Relaxed structures: I-43d Y2C3(110) on P63/mmc Cr2AlC(10-10)

3 cells of Y2C3(110) on 4 of Cr2AlC(10-10), with [1-10] along [1-210]; the film is strained by +2.2% and −2.8% in the plane and +1.1% along its normal. The learned potential PET-MAD placed the film on the substrate, for up to three pairs of terminations. DFT then relaxed up to 6 Å on each side of the interface, with the rest of the substrate held and the rest of the film rigid, and the same atoms of each slab alone.

The interface (40 Al, 112 C, 80 Cr and 48 Y atoms), relaxed in r2SCAN+rVV10:
280
Lattice="-11.2969 0 0 -5.6485 -12.6033 0 0 0 38.4" pbc="T T F"
Al -11.296 -3.151 6.867
Al -8.471 -3.151 6.867
Al -5.647 -3.151 6.867
Al -2.823 -3.151 6.867
Cr -12.707 -5.188 7.758
Cr -9.883 -5.188 7.758
Cr -7.059 -5.188 7.758
Cr -4.234 -5.188 7.758
Cr -9.885 -1.117 7.76
Cr -7.06 -1.117 7.76
Cr -4.236 -1.117 7.76
Cr -1.412 -1.117 7.76
C -14.122 -12.517 8.207
C -11.297 -12.517 8.207
C -8.473 -12.517 8.207
C -5.649 -12.517 8.207
C -14.12 -6.388 8.204
C -11.295 -6.388 8.204
C -8.471 -6.388 8.204
C -5.647 -6.388 8.204
Cr -15.532 -11.583 9.155
Cr -12.708 -11.583 9.155
Cr -9.884 -11.583 9.155
Cr -7.059 -11.583 9.155
Cr -12.707 -7.32 9.157
Cr -9.883 -7.32 9.157
Cr -7.059 -7.32 9.157
Cr -4.234 -7.32 9.157
Al -12.708 -3.152 9.222
Al -9.884 -3.152 9.222
Al -7.059 -3.152 9.222
Al -4.235 -3.152 9.222
Al -14.121 -9.451 9.82
Al -11.297 -9.451 9.82
Al -8.473 -9.451 9.82
Al -5.649 -9.451 9.82
Cr -11.296 -5.26 9.944
Cr -8.472 -5.26 9.944
Cr -5.648 -5.26 9.944
Cr -2.823 -5.26 9.944
Cr -11.293 -1.04 9.946
Cr -8.469 -1.04 9.946
Cr -5.645 -1.04 9.946
Cr -2.821 -1.04 9.946
C -15.531 -12.565 10.759
C -12.707 -12.565 10.759
C -9.883 -12.565 10.759
C -7.059 -12.565 10.759
C -12.708 -6.341 10.76
C -9.884 -6.341 10.76
C -7.06 -6.341 10.76
C -4.236 -6.341 10.76
Cr -14.12 -11.505 11.582
Cr -11.296 -11.505 11.582
Cr -8.472 -11.505 11.582
Cr -5.647 -11.505 11.582
Cr -14.12 -7.397 11.581
Cr -11.295 -7.397 11.581
Cr -8.471 -7.397 11.581
Cr -5.647 -7.397 11.581
Al -11.297 -3.154 11.596
Al -8.473 -3.154 11.596
Al -5.649 -3.154 11.596
Al -2.824 -3.154 11.596
Al -12.709 -9.455 12.359
Al -9.885 -9.455 12.359
Al -7.061 -9.455 12.359
Al -4.236 -9.455 12.359
Cr -12.708 -5.239 12.381
Cr -9.883 -5.239 12.381
Cr -7.059 -5.239 12.381
Cr -4.235 -5.239 12.381
Cr -9.882 -1.06 12.379
Cr -7.058 -1.06 12.379
Cr -4.234 -1.06 12.379
Cr -1.409 -1.06 12.379
C -11.297 -6.302 13.18
C -8.473 -6.302 13.18
C -5.649 -6.302 13.18
C -2.824 -6.302 13.18
C -8.473 0 13.18
C -5.649 0 13.18
C -2.824 0 13.18
C 0 0 13.18
Cr -15.531 -11.556 14.014
Cr -12.699 -11.559 14.011
Cr -9.891 -11.564 14.013
Cr -7.058 -11.536 14.027
Cr -7.059 -7.378 14.012
Cr -4.23 -7.356 14.017
Cr -12.705 -7.342 14.011
Cr -9.896 -7.332 14.006
Al -7.046 -3.158 14.059
Al -4.24 -3.156 14.054
Al -9.886 -3.146 14.065
Al -1.409 -3.141 14.053
Al -8.592 -9.455 14.616
Al -5.595 -9.464 14.711
Al -14.067 -9.448 14.698
Al -11.314 -9.446 14.742
Cr -11.309 -5.195 14.794
Cr -8.453 -5.213 14.8
Cr -5.639 -5.243 14.824
Cr -2.838 -5.217 14.807
Cr -11.305 -1.062 14.825
Cr -8.469 -1.093 14.796
Cr -5.64 -1.101 14.804
Cr -2.813 -1.079 14.811
C -7.038 -6.3 15.647
C -12.716 -6.225 15.644
C -9.898 -6.216 15.619
C -7.045 -0.07 15.629
C -9.874 -0.033 15.647
C -4.237 -6.282 15.67
C -4.237 -0.062 15.653
C -1.411 -0.018 15.676
Cr -14.085 -11.567 16.392
Cr -11.292 -11.567 16.403
Cr -14.097 -7.324 16.411
Cr -11.304 -7.308 16.427
Cr -8.511 -7.298 16.393
Cr -8.5 -11.594 16.474
Cr -5.642 -11.522 16.497
Cr -5.63 -7.446 16.451
Al -8.415 -3.161 16.642
Al -2.843 -3.169 16.557
Al -7.345 -9.412 16.721
Al -11.292 -3.143 16.686
Al -5.631 -3.172 16.768
Al -15.275 -9.481 16.967
Al -9.902 -9.397 17.047
Al -12.684 -9.381 17.105
Cr -7.009 -5.35 17.249
Cr -4.235 -5.347 17.347
Cr -12.752 -5.248 17.295
Cr -9.866 -5.231 17.261
Cr -4.206 -1.054 17.301
Cr -1.426 -1.052 17.295
Cr -9.83 -1.025 17.257
Cr -7.054 -1.002 17.281
C -8.464 -6.293 18.12
C -11.303 -6.208 18.067
C -11.296 -0.153 18.135
C -14.082 -12.598 18.2
C -5.639 -6.362 18.226
C -5.591 -0.025 18.184
C -2.798 -6.218 18.324
C -2.756 -0.147 18.308
Al -5.835 -9.525 18.489
Cr -9.757 -11.458 18.566
Cr -12.62 -11.394 18.621
Cr -4.127 -7.572 18.627
Cr -15.583 -11.477 18.675
Cr -9.926 -7.406 18.71
Cr -12.672 -7.421 18.813
Cr -7.128 -7.429 18.97
Cr -6.93 -11.782 19.226
Al -11.195 -9.468 19.358
Al -8.37 -9.541 19.49
Al -14.008 -9.425 19.734
Y -8.149 -4.499 19.749
Y -3.066 -3.208 19.771
Y -5.937 -1.746 20.038
C -10.928 -7.628 20.298
Y -11.534 -5.213 20.288
Y -10.831 -1.71 20.316
C -16.385 -11.823 20.422
C -5.128 -3.874 20.664
C -7.31 -7.711 20.848
Y -5.229 -6.209 20.828
Y -13.943 -12.114 20.865
Y -5.391 -9.442 21.029
C -6.235 -11.798 21.181
Y -10.633 -11.587 21.214
C -11.892 -7.497 21.226
C -6.344 -3.965 21.271
C -9.894 -3.716 21.3
C -3.587 -1.36 21.454
C -14.416 -9.936 21.747
C -2.017 -4.184 21.872
C -9.333 -4.714 22
C -6.57 -0.713 22.054
C -7.188 -8.066 22.155
C -3.272 -0.338 22.191
C -14.997 -9.117 22.636
Y -7.87 -10.843 22.715
Y -13.641 -6.789 22.694
Y -8.028 -2.491 22.739
C -10.433 -1.735 22.721
C -12.793 -12.458 22.989
Y -10.236 -7.826 23.104
Y -4.503 -3.67 23.139
C -10.282 -10.404 23.209
Y -7.44 -5.657 23.21
C -1.931 -4.165 23.191
Y -15.943 -11.858 23.273
C -4.772 -6.11 23.317
Y -1.584 -1.631 23.299
Y -12.858 -10.074 23.493
Y -10.844 -4.485 23.892
Y -5.369 -8.418 24.016
C -10.269 -1.957 24.048
Y -5.004 -0.365 24.003
C -9.694 -10.189 24.424
C -4.039 -6.107 24.462
C -6.581 -12.055 24.647
C -12.182 -7.94 24.585
C -6.574 -3.663 24.574
C -6.587 -10.68 24.778
C -12.2 -6.583 24.753
C -9.087 -6.345 24.88
C -6.756 -2.357 24.923
C -3.431 -2.17 24.908
C -14.712 -10.732 24.962
Y -2.283 -4.569 25.616
Y -7.852 -0.321 25.645
Y -8.002 -8.715 25.734
C -13.787 -10.409 25.855
C -8.139 -6.208 25.855
C -2.49 -2.006 25.855
Y -8.504 -12.035 26.104
Y -14.152 -7.834 26.104
Y -8.504 -3.633 26.104
Y -11.327 -9.939 26.225
Y -5.679 -5.738 26.225
Y -11.327 -1.536 26.225
C -10.921 -12.498 26.578
C -5.272 -8.297 26.578
C -10.921 -4.096 26.578
Y -5.077 -10.884 26.747
Y -10.726 -6.683 26.747
Y -5.077 -2.481 26.747
C -11.918 -12.296 27.41
C -6.27 -8.095 27.41
C -11.918 -3.893 27.41
C -9.483 -8.666 27.502
C -3.834 -4.465 27.502
C -9.483 -0.264 27.502
C -9.336 -9.985 27.845
C -3.687 -5.784 27.845
C -9.336 -1.583 27.845
C -7.023 -12.473 28.058
C -12.672 -8.272 28.058
C -7.023 -4.071 28.058
Y -13.561 -10.762 28.386
Y -7.913 -6.561 28.386
Y -2.264 -2.36 28.386
Y -10.067 -11.964 29.127
C -4.76 -10.335 29.099
Y -4.419 -7.763 29.127
C -10.409 -6.134 29.099
Y -10.067 -3.562 29.127
C -4.76 -1.933 29.099
C -7.442 -12.593 29.33
Y -7.285 -9.95 29.347
C -13.09 -8.392 29.33
Y -12.933 -5.749 29.347
C -7.442 -4.191 29.33
Y -7.285 -1.548 29.347
Y -10.606 -8.648 29.68
Y -4.957 -4.447 29.68
Y -10.606 -0.246 29.68
C -15.416 -10.182 30.226
C -9.767 -5.981 30.226
C -4.119 -1.78 30.226
C -12.377 -11.885 30.34
C -6.728 -7.684 30.34
C -12.377 -3.483 30.34
C -11.87 -10.713 30.434
C -6.221 -6.512 30.434
C -11.87 -2.311 30.434
C -9.141 -10.068 31.029
C -3.493 -5.867 31.029
C -9.141 -1.666 31.029
Y -13.622 -9.234 31.385
Y -7.973 -5.032 31.385
Y -2.325 -0.831 31.385
C -8.66 -11.144 31.477
C -14.308 -6.943 31.477
C -8.66 -2.742 31.477

The strained slab of I-43d Y2C3(110) alone (72 C and 48 Y atoms), relaxed in r2SCAN+rVV10:
120
Lattice="-11.2969 0 0 -5.6485 -12.6033 0 0 0 24" pbc="T T F"
Y -13.975 -11.991 6.518
Y -5.476 -9.902 6.523
Y -8.327 -7.789 6.518
Y -11.124 -5.701 6.522
Y -2.678 -3.588 6.519
Y -5.476 -1.5 6.522
C -16.332 -12.369 6.721
C -10.684 -8.168 6.721
C -5.035 -3.967 6.721
Y -10.656 -10.695 7.074
Y -5.008 -6.493 7.074
Y -10.656 -2.292 7.074
C -14.521 -9.831 7.321
C -8.873 -5.63 7.322
C -3.225 -1.429 7.322
C -6.088 -12.126 7.472
C -11.737 -7.924 7.472
C -6.088 -3.724 7.472
C -14.874 -8.608 7.713
C -9.226 -4.407 7.713
C -3.577 -0.205 7.712
C -6.723 -8.687 8.031
C -12.372 -4.486 8.031
C -6.723 -0.285 8.031
Y -7.839 -10.827 8.789
Y -13.488 -6.626 8.789
Y -7.839 -2.425 8.789
C -13.273 -12.426 8.976
C -7.624 -8.225 8.976
C -1.976 -4.024 8.977
Y -13.037 -9.947 9.275
Y -7.389 -5.746 9.274
Y -1.74 -1.545 9.275
Y -15.791 -12.176 9.368
C -10.446 -10.396 9.397
Y -10.143 -7.975 9.368
C -4.797 -6.195 9.397
Y -4.495 -3.774 9.368
C -10.446 -1.994 9.397
Y -5.064 -8.627 9.83
Y -10.712 -4.426 9.83
Y -5.064 -0.225 9.83
C -9.651 -10.413 10.516
C -4.003 -6.212 10.516
C -9.651 -2.011 10.516
C -6.467 -12.098 10.767
C -12.116 -7.897 10.767
C -6.467 -3.696 10.767
C -6.588 -10.749 10.863
C -14.739 -10.263 10.944
C -12.236 -6.548 10.863
C -9.09 -6.061 10.944
C -6.588 -2.347 10.863
C -3.442 -1.86 10.944
Y -7.879 -8.711 11.643
Y -2.23 -4.51 11.643
Y -7.879 -0.309 11.643
C -13.779 -10.396 11.874
C -8.131 -6.195 11.874
C -2.482 -1.994 11.874
Y -8.496 -12.022 12.123
Y -14.144 -7.821 12.123
Y -8.496 -3.62 12.123
Y -11.319 -9.926 12.245
Y -5.671 -5.725 12.245
Y -11.319 -1.524 12.245
C -10.912 -12.485 12.598
C -5.264 -8.284 12.598
C -10.912 -4.083 12.598
Y -5.069 -10.871 12.767
Y -10.717 -6.67 12.767
Y -5.069 -2.469 12.767
C -11.91 -12.283 13.43
C -6.262 -8.082 13.43
C -11.91 -3.881 13.43
C -9.475 -8.653 13.521
C -3.826 -4.452 13.521
C -9.475 -0.251 13.521
C -9.328 -9.973 13.865
C -3.679 -5.771 13.865
C -9.328 -1.57 13.865
C -7.015 -12.46 14.077
C -12.664 -8.259 14.077
C -7.015 -4.058 14.077
Y -13.553 -10.75 14.405
Y -7.905 -6.548 14.405
Y -2.256 -2.347 14.405
Y -10.059 -11.951 15.147
C -4.752 -10.323 15.119
Y -4.411 -7.75 15.147
C -10.401 -6.122 15.119
Y -10.059 -3.549 15.147
C -4.752 -1.921 15.119
C -7.434 -12.58 15.35
C -13.082 -8.379 15.35
C -7.434 -4.178 15.35
Y -7.277 -9.937 15.367
Y -12.925 -5.736 15.367
Y -7.277 -1.535 15.367
Y -10.598 -8.635 15.7
Y -4.949 -4.434 15.7
Y -10.598 -0.233 15.7
C -15.408 -10.169 16.246
C -9.759 -5.968 16.246
C -4.111 -1.767 16.246
C -12.369 -11.872 16.36
C -6.72 -7.671 16.36
C -12.369 -3.47 16.36
C -11.862 -10.701 16.453
C -6.213 -6.5 16.453
C -11.862 -2.298 16.453
C -9.133 -10.055 17.049
C -3.485 -5.854 17.049
C -9.133 -1.653 17.049
Y -13.614 -9.221 17.404
Y -7.965 -5.02 17.404
Y -2.317 -0.818 17.404
C -8.652 -11.131 17.497
C -14.3 -6.93 17.497
C -8.652 -2.729 17.497

The interface (40 Al, 112 C, 80 Cr and 48 Y atoms), relaxed in r2SCAN+rVV10:
280
Lattice="-11.2969 0 0 -5.6485 -12.6033 0 0 0 38.4" pbc="T T F"
Al -11.296 -3.151 7.074
Al -8.471 -3.151 7.074
Al -5.647 -3.151 7.074
Al -2.823 -3.151 7.074
Cr -12.707 -5.188 7.964
Cr -9.883 -5.188 7.964
Cr -7.059 -5.188 7.964
Cr -4.234 -5.188 7.964
Cr -9.885 -1.117 7.967
Cr -7.06 -1.117 7.967
Cr -4.236 -1.117 7.967
Cr -1.412 -1.117 7.967
C -14.122 -12.517 8.414
C -11.297 -12.517 8.414
C -8.473 -12.517 8.414
C -5.649 -12.517 8.414
C -14.12 -6.388 8.411
C -11.295 -6.388 8.411
C -8.471 -6.388 8.411
C -5.647 -6.388 8.411
Cr -15.532 -11.583 9.362
Cr -12.708 -11.583 9.362
Cr -9.884 -11.583 9.362
Cr -7.059 -11.583 9.362
Cr -12.707 -7.32 9.363
Cr -9.883 -7.32 9.363
Cr -7.059 -7.32 9.363
Cr -4.234 -7.32 9.363
Al -12.708 -3.152 9.428
Al -9.884 -3.152 9.428
Al -7.059 -3.152 9.428
Al -4.235 -3.152 9.428
Al -14.121 -9.451 10.026
Al -11.297 -9.451 10.026
Al -8.473 -9.451 10.026
Al -5.649 -9.451 10.026
Cr -11.296 -5.26 10.151
Cr -8.472 -5.26 10.151
Cr -5.648 -5.26 10.151
Cr -2.823 -5.26 10.151
Cr -11.293 -1.04 10.152
Cr -8.469 -1.04 10.152
Cr -5.645 -1.04 10.152
Cr -2.821 -1.04 10.152
C -15.531 -12.565 10.966
C -12.707 -12.565 10.966
C -9.883 -12.565 10.966
C -7.059 -12.565 10.966
C -12.708 -6.341 10.967
C -9.884 -6.341 10.967
C -7.06 -6.341 10.967
C -4.236 -6.341 10.967
Cr -14.12 -11.505 11.789
Cr -11.296 -11.505 11.789
Cr -8.472 -11.505 11.789
Cr -5.647 -11.505 11.789
Cr -14.12 -7.397 11.788
Cr -11.295 -7.397 11.788
Cr -8.471 -7.397 11.788
Cr -5.647 -7.397 11.788
Al -11.297 -3.154 11.802
Al -8.473 -3.154 11.802
Al -5.649 -3.154 11.802
Al -2.824 -3.154 11.802
Al -12.709 -9.455 12.565
Al -9.885 -9.455 12.565
Al -7.061 -9.455 12.565
Al -4.236 -9.455 12.565
Cr -12.708 -5.239 12.588
Cr -9.883 -5.239 12.588
Cr -7.059 -5.239 12.588
Cr -4.235 -5.239 12.588
Cr -9.882 -1.06 12.585
Cr -7.058 -1.06 12.585
Cr -4.234 -1.06 12.585
Cr -1.409 -1.06 12.585
C -11.297 -6.302 13.386
C -8.473 -6.302 13.386
C -5.649 -6.302 13.386
C -2.824 -6.302 13.386
C -8.473 0 13.386
C -5.649 0 13.386
C -2.824 0 13.386
C 0 0 13.386
Cr -12.717 -11.555 14.22
Cr -7.062 -11.563 14.221
Cr -15.535 -11.535 14.211
Cr -9.883 -11.541 14.233
Cr -12.709 -7.354 14.228
Cr -9.881 -7.37 14.229
Cr -7.051 -7.353 14.209
Cr -4.232 -7.357 14.243
Al -9.886 -3.156 14.241
Al -7.047 -3.151 14.249
Al -1.43 -3.159 14.249
Al -4.229 -3.157 14.25
Al -11.36 -9.442 14.935
Al -8.382 -9.439 14.908
Al -14.106 -9.439 15.007
Al -5.668 -9.442 14.965
Cr -11.304 -5.233 14.997
Cr -8.461 -5.222 14.977
Cr -5.625 -5.231 14.996
Cr -2.827 -5.247 15.029
Cr -11.298 -1.081 14.99
Cr -8.487 -1.073 14.993
Cr -5.638 -1.083 15
Cr -2.837 -1.085 15.013
C -7.056 -6.29 15.827
C -7.07 -0.051 15.831
C -9.899 -0.026 15.844
C -12.719 -6.325 15.866
C -9.873 -6.267 15.852
C -4.221 -6.303 15.893
C -1.422 -0.075 15.852
C -4.239 -0.042 15.868
Cr -11.323 -11.562 16.599
Cr -8.454 -11.567 16.638
Cr -5.681 -11.57 16.611
Cr -14.14 -11.546 16.652
Cr -5.659 -7.31 16.716
Al -11.336 -3.099 16.672
Al -8.424 -3.082 16.701
Cr -14.116 -7.377 16.819
Cr -11.27 -7.285 16.764
Cr -8.461 -7.26 16.751
Al -5.593 -3.094 16.812
Al -2.874 -3.098 16.845
Al -9.788 -9.554 16.996
Al -4.34 -9.517 17.262
Cr -7.002 -5.162 17.322
Cr -9.847 -5.095 17.337
Al -12.581 -9.448 17.41
Al -7.075 -9.372 17.379
Cr -12.738 -5.197 17.362
Cr -4.227 -5.223 17.433
Cr -9.919 -1.049 17.439
Cr -7.056 -1.018 17.442
Cr -1.428 -1.03 17.497
Cr -4.255 -0.909 17.57
C -11.23 -5.914 18.283
C -11.272 -0.091 18.316
C -8.536 -0.128 18.282
C -11.324 -12.546 18.405
C -5.685 -6.134 18.393
C -8.4 -5.831 18.352
C -8.496 -12.561 18.451
C -2.807 -6.019 18.498
Cr -12.846 -11.574 18.922
Cr -6.958 -11.444 18.864
Cr -9.93 -11.229 19.003
Al -10.657 -8.615 18.987
Cr -7.238 -7.251 19.071
Cr -15.546 -11.493 19.19
Cr -12.519 -6.987 19.178
Al -14.264 -8.964 19.257
Cr -4.287 -6.826 19.476
Cr -9.734 -6.521 19.498
Al -8.345 -9.452 19.717
Al -5.611 -9.074 19.697
Y -11.559 -3.858 19.768
Y -6.613 -4.756 20.198
C -6.073 -11.086 20.421
C -14.158 -11.902 20.486
C -11.274 -7.578 20.707
C -5.626 -2.633 20.654
C -11.187 -6.151 20.8
C -9.846 -10.896 20.893
C -4.784 -1.735 20.905
Y -12.115 -9.814 20.96
C -8.074 -6.818 20.984
Y -2.8 -0.432 21.033
C -5.096 -10.447 21.121
C -7.568 -8.161 21.094
C -2.216 -2.764 21.159
C -13.15 -12.151 21.288
C -4.372 -6.35 21.281
C -10.082 -2.653 21.413
C -2.028 -3.996 21.457
Y -15.153 -8.71 22.121
Y -9.407 -4.913 22.149
C -9.898 -10.678 22.206
Y -15.671 -12.418 22.427
Y -9.793 -8.114 22.545
Y -12.811 -6.123 22.46
Y -4.252 -3.838 22.541
Y -7.114 -1.872 22.535
C -4.193 -6.284 22.617
C -9.674 -2.295 22.589
Y -7.097 -10.147 22.673
C -6.879 -4.379 22.765
C -1.063 -0.237 23.031
C -12.862 -9.044 23.137
Y -6.582 -6.807 23.149
Y -12.134 -2.78 23.323
Y -12.111 -11.418 23.407
C -7.759 -12.52 23.74
C -7.721 -4.29 23.814
C -13.474 -8.225 23.967
C -10.764 -6.227 23.984
C -10.981 -4.884 23.994
C -5.186 -0.775 24.049
C -5.214 -10.345 24.181
C -5.102 -9.018 24.159
C -5.272 -2.076 24.2
C -8.268 -8.778 24.355
C -2.674 -4.093 24.418
C -8.306 -0.086 24.363
Y -9.355 -11.104 24.946
Y -3.772 -6.813 24.989
Y -9.352 -2.701 25.016
C -9.072 -8.583 25.418
C -9.102 -0.203 25.425
Y -14.475 -10.246 25.532
Y -8.87 -6.105 25.549
C -3.393 -4.36 25.504
Y -5.996 -12.365 25.557
Y -11.661 -8.201 25.567
Y -6.013 -3.994 25.576
Y -3.223 -1.867 25.589
C -11.905 -10.69 25.717
C -6.256 -6.489 25.717
C -11.905 -2.288 25.717
Y -6.55 -9.055 26.17
Y -12.199 -4.854 26.17
Y -6.55 -0.653 26.17
C -11.106 -10.819 26.788
C -5.457 -6.617 26.788
C -11.106 -2.416 26.788
C -7.939 -11.101 27.005
C -13.587 -6.9 27.005
C -7.939 -2.699 27.005
C -7.904 -12.45 27.119
C -13.553 -8.248 27.119
C -7.904 -4.047 27.119
C -4.875 -10.492 27.317
C -10.524 -6.291 27.317
C -4.875 -2.09 27.317
Y -9.349 -9.013 27.922
Y -3.701 -4.812 27.922
Y -9.349 -0.611 27.922
Y -10.012 -12.434 28.409
C -15.336 -10.742 28.371
Y -4.363 -8.233 28.409
C -9.687 -6.54 28.371
Y -10.012 -4.032 28.409
C -4.039 -2.339 28.371
Y -12.73 -10.201 28.492
Y -7.082 -6 28.492
Y -1.434 -1.799 28.492
C -6.932 -8.508 28.909
C -12.58 -4.307 28.909
C -6.932 -0.106 28.909
Y -6.61 -11.128 29.035
Y -12.258 -6.926 29.035
Y -6.61 -2.725 29.035
C -7.796 -9.052 29.835
C -13.445 -4.851 29.835
C -7.796 -0.65 29.835
C -10.837 -8.898 30.218
C -5.189 -4.697 30.218
C -10.837 -0.496 30.218
C -8.33 -12.515 30.316
C -13.979 -8.314 30.316
C -8.33 -4.113 30.316
C -11.204 -10.153 30.438
C -5.556 -5.952 30.438
C -11.204 -1.751 30.438
Y -15.017 -11.119 30.633
Y -9.369 -6.918 30.633
Y -3.72 -2.717 30.633
C -15.098 -8.539 30.953
C -9.45 -4.337 30.953
C -3.801 -0.136 30.953
Y -11.741 -12.329 31.251
Y -8.985 -10.275 31.335
Y -6.092 -8.128 31.251
Y -3.336 -6.074 31.335
Y -11.741 -3.927 31.251
Y -8.985 -1.873 31.335

The strained slab of I-43d Y2C3(110) alone (72 C and 48 Y atoms), relaxed in r2SCAN+rVV10:
120
Lattice="-11.2969 0 0 -5.6485 -12.6033 0 0 0 25.6" pbc="T T F"
C -5.732 -11.506 7.313
C -11.382 -7.305 7.313
C -5.731 -3.104 7.309
Y -12.063 -9.569 7.402
Y -6.416 -5.369 7.397
Y -0.764 -1.168 7.402
C -5.272 -10.416 7.755
C -10.921 -6.215 7.755
C -5.27 -2.015 7.754
C -13.828 -11.05 8.226
C -8.181 -6.849 8.225
C -2.53 -2.647 8.226
C -13.336 -12.223 8.339
C -7.688 -8.021 8.34
C -2.039 -3.82 8.341
C -10.262 -10.546 8.517
C -4.618 -6.343 8.518
C -10.261 -2.144 8.518
Y -15.066 -8.948 8.994
Y -9.42 -4.747 8.992
Y -3.77 -0.546 8.992
Y -15.587 -12.35 9.543
Y -7.086 -10.257 9.472
Y -9.94 -8.149 9.541
Y -12.734 -6.056 9.473
Y -4.292 -3.948 9.539
Y -7.085 -1.857 9.468
C -12.591 -8.722 9.561
C -6.945 -4.519 9.553
C -1.294 -0.319 9.561
C -9.665 -10.669 9.673
C -4.017 -6.468 9.671
C -9.663 -2.266 9.674
Y -12.152 -11.175 10.331
Y -6.503 -6.97 10.331
Y -12.15 -2.771 10.332
C -13.236 -8.535 10.738
C -7.582 -4.335 10.734
C -1.941 -0.131 10.737
C -5.043 -10.418 10.913
C -5.268 -9.079 10.929
C -10.689 -6.218 10.912
C -10.915 -4.878 10.929
C -5.043 -2.018 10.911
C -5.268 -0.678 10.928
C -8.277 -8.575 11.359
C -2.63 -4.374 11.359
C -8.275 -0.161 11.361
Y -9.247 -11.123 11.976
Y -3.599 -6.921 11.976
Y -9.247 -2.719 11.977
Y -14.457 -10.316 12.496
C -8.97 -8.61 12.488
Y -8.809 -6.117 12.497
C -3.322 -4.409 12.489
Y -3.161 -1.915 12.496
C -8.972 -0.209 12.487
Y -5.954 -12.428 12.56
Y -11.602 -8.227 12.561
Y -5.953 -4.026 12.563
C -11.806 -10.721 12.688
C -6.158 -6.52 12.688
C -11.806 -2.318 12.688
Y -6.452 -9.086 13.141
Y -12.101 -4.885 13.141
Y -6.452 -0.684 13.141
C -11.008 -10.85 13.76
C -5.359 -6.648 13.76
C -11.008 -2.447 13.76
C -7.841 -11.132 13.976
C -13.489 -6.931 13.976
C -7.841 -2.729 13.976
C -7.806 -12.48 14.091
C -13.455 -8.279 14.091
C -7.806 -4.078 14.091
C -4.777 -10.523 14.288
C -10.425 -6.322 14.288
C -4.777 -2.121 14.288
Y -9.251 -9.044 14.893
Y -3.602 -4.843 14.893
Y -9.251 -0.642 14.893
C -15.237 -10.772 15.342
C -9.589 -6.571 15.342
C -3.941 -2.37 15.342
Y -9.914 -12.465 15.38
Y -4.265 -8.264 15.38
Y -9.914 -4.063 15.38
Y -12.632 -10.232 15.463
Y -6.984 -6.03 15.463
Y -1.335 -1.829 15.463
C -6.833 -8.539 15.881
C -12.482 -4.338 15.881
C -6.833 -0.136 15.881
Y -6.512 -11.158 16.007
Y -12.16 -6.957 16.007
Y -6.512 -2.756 16.007
C -7.698 -9.083 16.806
C -13.347 -4.882 16.806
C -7.698 -0.681 16.806
C -10.739 -8.929 17.19
C -5.091 -4.728 17.19
C -10.739 -0.527 17.19
C -8.232 -12.546 17.288
C -13.88 -8.345 17.288
C -8.232 -4.144 17.288
C -11.106 -10.184 17.409
C -5.457 -5.983 17.409
C -11.106 -1.782 17.409
Y -14.919 -11.15 17.605
Y -9.271 -6.949 17.605
Y -3.622 -2.748 17.605
C -15 -8.569 17.924
C -9.351 -4.368 17.924
C -3.703 -0.167 17.924
Y -11.643 -12.36 18.223
Y -5.994 -8.159 18.223
Y -11.643 -3.958 18.223
Y -8.886 -10.306 18.306
Y -3.238 -6.104 18.306
Y -8.886 -1.903 18.306
